Relaxed structures: P63mc InN(11-20) on Amm2 BaTiO3(010)

2 cells of InN(11-20) on 3 of BaTiO3(010), with [0001] along [001]; the film is strained by −0.7% and −2.9% in the plane and +1.9% along its normal. The learned potential PET-MAD placed the film on the substrate, for up to three pairs of terminations. DFT then relaxed up to 6 Å on each side of the interface, with the rest of the substrate held and the rest of the film rigid, and the same atoms of each slab alone.

The interface (21 Ba, 52 In, 52 N, 63 O and 21 Ti atoms), relaxed in r2SCAN+rVV10:
209
Lattice="0 5.6833 0 -11.9147 0 0 0 0 56" pbc="T T F"
O -9.931 1.417 6.763
O -5.96 1.417 6.763
O -1.988 1.417 6.763
Ba -11.912 0.006 7.823
Ba -7.94 0.006 7.823
Ba -3.968 0.006 7.823
O -7.948 3.015 7.92
O -3.977 3.015 7.92
O -0.005 3.015 7.92
Ti -9.919 2.628 8.006
Ti -5.948 2.628 8.006
Ti -1.976 2.628 8.006
O -9.932 4.432 9.306
O -5.961 4.432 9.306
O -1.989 4.432 9.306
O -9.928 1.513 9.426
O -5.957 1.513 9.426
O -1.985 1.513 9.426
O -7.946 0.065 10.755
O -3.975 0.065 10.755
O -0.003 0.065 10.755
Ba -11.912 2.854 10.806
Ba -7.94 2.854 10.806
Ba -3.969 2.854 10.806
Ti -9.923 5.599 10.752
Ti -5.951 5.599 10.752
Ti -1.98 5.599 10.752
O -9.929 1.513 12.216
O -5.957 1.513 12.216
O -1.986 1.513 12.216
O -9.929 4.354 12.169
O -5.957 4.354 12.169
O -1.986 4.354 12.169
Ba -7.943 0.007 13.61
Ba -3.972 0.007 13.61
Ba 0 0.007 13.61
Ti -9.929 2.783 13.61
Ti -5.957 2.783 13.61
Ti -1.986 2.783 13.61
O -7.943 2.919 13.61
O -3.972 2.919 13.61
O 0 2.919 13.61
O -9.929 1.513 15.003
O -5.957 1.513 15.003
O -1.986 1.513 15.003
O -9.929 4.354 15.05
O -5.957 4.354 15.05
O -1.986 4.354 15.05
O -7.943 0.078 16.444
O -3.972 0.078 16.444
O 0 0.078 16.444
Ba -7.943 2.849 16.444
Ba -3.972 2.849 16.444
Ba 0 2.849 16.444
Ti -9.929 5.625 16.444
Ti -5.957 5.625 16.444
Ti -1.986 5.625 16.444
O -9.929 4.354 17.838
O -5.957 4.354 17.838
O -1.986 4.354 17.838
O -9.929 1.513 17.884
O -5.957 1.513 17.884
O -1.986 1.513 17.884
Ba -7.943 0.007 19.278
Ba -3.972 0.007 19.278
Ba 0 0.007 19.278
Ti -9.929 2.783 19.278
Ti -5.957 2.783 19.278
Ti -1.986 2.783 19.278
O -7.943 2.919 19.278
O -3.972 2.919 19.278
O 0 2.919 19.278
O -1.981 1.524 20.64
O -9.932 1.524 20.663
O -5.944 1.478 20.69
O -5.946 4.334 20.664
O -9.923 4.351 20.741
O -1.974 4.353 20.796
Ti -5.998 0.009 22.008
Ba -8.035 2.837 22.049
Ba -3.898 2.838 22.049
O -11.891 0.04 22.14
O -7.894 0.055 22.095
O -3.943 0.047 22.153
Ba -0.025 2.852 22.16
Ti -10.02 5.591 22.168
Ti -2.02 5.632 22.261
O -5.951 4.173 23.353
O -1.88 1.544 23.488
O -5.947 1.265 23.561
O -9.999 1.513 23.574
O -9.901 4.394 23.565
O -1.993 4.389 23.692
Ti -6.019 2.897 24.637
O -4.023 2.735 24.77
O -7.893 2.776 24.777
Ba -7.843 5.569 24.858
Ba -4.158 5.596 25.019
Ba -11.885 0 25.13
Ti -9.803 2.557 25.099
Ti -2.265 2.699 25.102
O -11.652 3.015 25.474
O -2.251 1.174 26.006
O -5.878 3.986 26.072
O -9.644 1.188 26.211
N -2.326 3.734 27.121
N -6.587 0.984 27.417
N -8.807 3.878 27.475
In -0.35 2.873 27.616
In -6.818 3.077 27.702
In -2.139 0.075 27.836
N -0.194 0.795 27.75
In -8.574 0.272 27.87
In -3.467 3.075 29.059
In -5.525 0.273 29.157
N -3.467 0.92 29.254
N -5.495 3.789 29.263
In -9.477 3.148 29.41
N -11.518 3.748 29.431
In -11.373 0.207 29.584
N -9.413 1.025 29.62
N -2.631 3.743 31.022
In -2.603 0.227 31.136
N -6.318 0.939 31.097
In -6.37 3.099 31.119
In -0.587 3.068 31.198
N -8.415 3.792 31.182
In -8.337 0.256 31.26
N -0.585 0.924 31.251
In -11.446 0.252 32.959
In -5.489 0.252 32.959
N -9.414 0.936 32.959
N -3.456 0.936 32.959
In -9.427 3.093 32.96
In -3.47 3.093 32.96
N -11.456 3.778 32.959
N -5.499 3.778 32.959
In -8.468 0.252 34.763
In -2.51 0.252 34.763
N -6.435 0.936 34.763
N -0.478 0.936 34.763
In -6.449 3.093 34.764
In -0.491 3.093 34.764
N -8.478 3.778 34.763
N -2.52 3.778 34.763
In -11.446 0.252 36.567
In -5.489 0.252 36.567
N -9.414 0.936 36.567
N -3.456 0.936 36.567
In -9.427 3.093 36.567
In -3.47 3.093 36.567
N -11.456 3.778 36.567
N -5.499 3.778 36.567
In -8.468 0.252 38.371
In -2.51 0.252 38.371
N -6.435 0.936 38.371
N -0.478 0.936 38.371
In -6.449 3.093 38.371
In -0.491 3.093 38.371
N -8.478 3.778 38.371
N -2.52 3.778 38.371
In -11.446 0.252 40.175
In -5.489 0.252 40.175
N -9.414 0.936 40.175
N -3.456 0.936 40.175
In -9.427 3.093 40.175
In -3.47 3.093 40.175
N -11.456 3.778 40.175
N -5.499 3.778 40.175
In -8.468 0.252 41.979
In -2.51 0.252 41.979
N -6.435 0.936 41.979
N -0.478 0.936 41.979
In -6.449 3.093 41.979
In -0.491 3.093 41.979
N -8.478 3.778 41.979
N -2.52 3.778 41.979
In -11.446 0.252 43.783
In -5.489 0.252 43.783
N -9.414 0.936 43.783
N -3.456 0.936 43.783
In -9.427 3.093 43.783
In -3.47 3.093 43.783
N -11.456 3.778 43.783
N -5.499 3.778 43.783
In -8.456 0.241 45.561
In -2.499 0.241 45.561
N -6.425 0.927 45.594
N -0.468 0.927 45.594
In -6.459 3.083 45.56
In -0.502 3.083 45.56
N -8.49 3.768 45.594
N -2.533 3.768 45.594
In -11.42 0.248 47.422
In -5.463 0.248 47.422
N -9.405 0.937 47.38
N -3.448 0.937 47.38
In -9.454 3.089 47.421
In -3.496 3.089 47.421
N -11.469 3.778 47.38
N -5.512 3.778 47.38
In -8.273 0.101 48.981
In -2.316 0.101 48.981
In -6.644 2.945 48.982
In -0.687 2.945 48.982
N -6.379 0.921 49.233
N -0.422 0.921 49.233
N -8.539 3.761 49.233
N -2.581 3.761 49.233

The strained slab of P63mc InN(11-20) alone (52 In and 52 N atoms), relaxed in r2SCAN+rVV10:
104
Lattice="0 5.6833 0 -11.9147 0 0 0 0 35.84" pbc="T T F"
N -6.379 0.901 7.059
N -0.421 0.901 7.059
N -8.529 3.743 7.059
N -2.572 3.743 7.059
In -8.285 0.095 7.285
In -2.328 0.095 7.285
In -6.623 2.937 7.285
In -0.665 2.937 7.285
In -11.421 0.235 8.872
In -5.464 0.235 8.872
N -9.404 0.926 8.909
N -3.447 0.926 8.909
In -9.444 3.077 8.872
In -3.487 3.077 8.872
N -11.461 3.767 8.909
N -5.504 3.767 8.909
In -8.453 0.231 10.722
In -2.496 0.231 10.722
N -6.42 0.917 10.703
N -0.463 0.917 10.703
In -6.454 3.073 10.723
In -0.497 3.073 10.723
N -8.486 3.759 10.703
N -2.529 3.759 10.703
In -11.442 0.241 12.509
In -5.485 0.241 12.509
N -9.41 0.925 12.509
N -3.452 0.925 12.509
In -9.423 3.082 12.509
In -3.466 3.082 12.509
N -11.452 3.767 12.509
N -5.495 3.767 12.509
In -8.463 0.241 14.313
In -2.506 0.241 14.313
N -6.431 0.925 14.313
N -0.474 0.925 14.313
In -6.445 3.082 14.313
In -0.487 3.082 14.313
N -8.474 3.767 14.313
N -2.516 3.767 14.313
In -11.442 0.241 16.117
In -5.485 0.241 16.117
N -9.41 0.925 16.116
N -3.452 0.925 16.116
In -9.423 3.082 16.117
In -3.466 3.082 16.117
N -11.452 3.767 16.117
N -5.495 3.767 16.117
In -8.463 0.241 17.921
In -2.506 0.241 17.921
N -6.431 0.925 17.921
N -0.474 0.925 17.921
In -6.445 3.082 17.921
In -0.487 3.082 17.921
N -8.474 3.767 17.921
N -2.516 3.767 17.921
In -11.442 0.241 19.724
In -5.485 0.241 19.724
N -9.41 0.925 19.724
N -3.452 0.925 19.724
In -9.423 3.082 19.725
In -3.466 3.082 19.725
N -11.452 3.767 19.725
N -5.495 3.767 19.725
In -8.463 0.241 21.529
In -2.506 0.241 21.529
N -6.431 0.925 21.528
N -0.474 0.925 21.528
In -6.445 3.082 21.529
In -0.487 3.082 21.529
N -8.474 3.767 21.529
N -2.516 3.767 21.529
In -11.442 0.241 23.332
In -5.485 0.241 23.332
N -9.41 0.925 23.332
N -3.452 0.925 23.332
In -9.423 3.082 23.333
In -3.466 3.082 23.333
N -11.452 3.767 23.333
N -5.495 3.767 23.333
In -8.452 0.231 25.11
In -2.494 0.231 25.11
N -6.421 0.917 25.144
N -0.463 0.917 25.144
In -6.455 3.072 25.11
In -0.498 3.072 25.11
N -8.486 3.758 25.144
N -2.529 3.758 25.144
N -9.401 0.926 26.93
N -3.444 0.926 26.93
N -11.465 3.768 26.929
N -5.508 3.768 26.929
In -11.416 0.237 26.971
In -5.459 0.237 26.971
In -9.45 3.078 26.971
In -3.492 3.078 26.971
In -8.269 0.091 28.531
In -2.312 0.091 28.531
In -6.64 2.934 28.532
In -0.683 2.934 28.532
N -6.375 0.91 28.782
N -0.418 0.91 28.782
N -8.534 3.751 28.783
N -2.577 3.751 28.783
